Relaxed point defects in AuInSn (F-43m)

Each is one defect in a periodic cell, named by the atoms that it adds and removes. Nearby atoms may have rearranged, and its site needn't be the most stable one. Unless it was free, the lattice is the bulk crystal's, which may come from another functional.

One Au vacancy (Au15In16Sn16), relaxed in r2SCAN:
47
Lattice="-6.6394 6.6394 -6.6394 6.6394 6.6394 -6.6394 6.6394 -6.6394 -6.6394" pbc="T T T"
Sn 4.977 4.977 -14.952
Au 3.326 3.326 -13.265
In 1.549 1.549 -11.73
Sn 4.966 1.662 -11.616
In 8.334 1.656 -11.623
Sn 1.662 4.966 -11.616
In 4.984 4.984 -11.585
In 1.656 8.334 -11.623
Au 3.326 0.014 -9.953
Au 9.953 -0.014 -9.953
Au 0.014 3.326 -9.953
Au 6.653 3.314 -9.965
Au 3.314 6.653 -9.965
Au -0.014 9.953 -9.953
In 1.656 -1.656 -8.334
Sn 4.977 -1.673 -8.302
In 8.295 -1.694 -8.295
In -1.656 1.656 -8.334
Sn 1.662 1.662 -8.313
In 4.984 1.694 -8.295
Sn 8.302 1.673 -8.302
Sn -1.673 4.977 -8.302
In 1.694 4.984 -8.295
In -1.694 8.295 -8.295
Sn 1.673 8.302 -8.302
Sn 5.064 5.064 -8.215
Au 3.314 -3.314 -6.653
Au -3.314 3.314 -6.653
Au 0 0 -6.639
Au 6.639 0 -6.639
Au 3.314 3.314 -6.626
Au 0 6.639 -6.639
Sn 5.064 -5.064 -5.064
Sn -5.064 5.064 -5.064
In 5.091 5.091 -5.091
Sn 1.662 -1.662 -4.966
In 4.984 -1.694 -4.984
Sn -1.662 1.662 -4.966
Sn 4.977 1.673 -4.977
In -1.694 4.984 -4.984
Sn 1.673 4.977 -4.977
In 1.656 1.656 -4.945
Au 3.326 -0.014 -3.326
Au -0.014 3.326 -3.326
Sn 1.576 1.576 -1.576
In 1.549 -1.549 -1.549
In -1.549 1.549 -1.549

One In vacancy (Au16In15Sn16), relaxed in r2SCAN:
47
Lattice="-6.6394 6.6394 -6.6394 6.6394 6.6394 -6.6394 6.6394 -6.6394 -6.6394" pbc="T T T"
In 4.991 1.693 -14.95
In 1.693 4.991 -14.95
Sn 5.031 5.031 -14.99
Sn 1.66 1.66 -14.791
Au 3.361 3.361 -13.32
Au 6.613 0.038 -13.241
Au 9.985 3.282 -13.241
Au 0.038 6.613 -13.241
Au 3.282 9.985 -13.241
In 4.991 4.991 -11.652
In 4.991 -1.672 -11.585
Sn 1.66 -1.512 -11.619
Sn -1.512 1.66 -11.619
Sn 4.832 1.66 -11.619
In 8.299 1.66 -11.619
Sn 1.66 4.832 -11.619
In -1.672 4.991 -11.585
In 1.66 8.299 -11.619
Au 9.985 0.038 -9.997
Au 6.613 3.282 -9.997
Au 3.282 6.613 -9.997
Au 0.038 9.985 -9.997
Au 3.361 -0.041 -9.918
Au -0.041 3.361 -9.918
Sn 1.66 1.66 -8.447
Sn 4.928 4.928 -8.351
In 1.693 -1.672 -8.287
In 4.991 1.626 -8.287
In -1.672 1.693 -8.287
Sn 8.299 1.66 -8.299
In 1.626 4.991 -8.287
In 8.266 4.968 -8.311
Sn 1.66 8.299 -8.299
In 4.968 8.266 -8.311
Sn 5.031 -1.712 -8.247
Sn -1.712 5.031 -8.247
Au 0.038 0.038 -6.665
Au 3.282 3.282 -6.665
Au 6.598 6.598 -6.681
Sn 1.66 -1.66 -4.98
Sn -1.66 1.66 -4.98
In 1.66 1.66 -4.98
Sn 4.98 1.66 -4.98
Sn 1.66 4.98 -4.98
In 4.968 4.968 -5.013
Au 3.282 0.038 -3.294
Au 0.038 3.282 -3.294

One Sn vacancy (Au16In16Sn15), relaxed in r2SCAN:
47
Lattice="-6.6394 6.6394 -6.6394 6.6394 6.6394 -6.6394 6.6394 -6.6394 -6.6394" pbc="T T T"
Au 6.588 3.371 -16.62
Au 3.371 6.588 -16.62
Sn 1.673 1.673 -14.909
Sn 4.98 4.98 -14.939
Au 3.371 3.371 -13.257
Au 6.588 6.588 -13.257
Au 0.085 0.085 -13.194
In 8.381 1.578 -11.701
In 1.578 8.381 -11.701
Sn 1.673 -1.63 -11.605
Sn 5.009 1.646 -11.633
Sn -1.63 1.673 -11.605
Sn 8.313 4.95 -11.633
Sn 1.646 5.009 -11.633
Sn 4.95 8.313 -11.633
In 1.742 1.742 -11.537
In 4.98 4.98 -11.394
Au 6.724 3.235 -10.044
Au 3.235 6.724 -10.044
Au 6.588 -3.341 -9.908
Au 3.371 0.022 -9.908
Au 0.022 3.371 -9.908
Au -3.341 6.588 -9.908
In 1.66 -1.66 -8.299
Sn 4.98 -1.66 -8.299
In 8.299 -1.66 -8.299
Sn 1.646 1.646 -8.269
Sn 8.313 1.646 -8.329
In -1.66 1.66 -8.299
In 4.98 1.885 -8.299
Sn -1.66 4.98 -8.299
In 1.885 4.98 -8.299
In 8.074 4.98 -8.299
In 4.98 8.074 -8.299
In -1.66 8.299 -8.299
Sn 1.646 8.313 -8.329
Au 3.371 -3.341 -6.69
Au 6.588 0.022 -6.69
Au -3.341 3.371 -6.69
Au 0.022 6.588 -6.69
Au 3.235 3.235 -6.554
In 4.98 4.98 -5.205
In 4.98 -1.66 -4.98
Sn 4.95 1.646 -4.966
Sn 1.646 4.95 -4.966
In -1.66 4.98 -4.98
In 1.578 1.578 -4.897
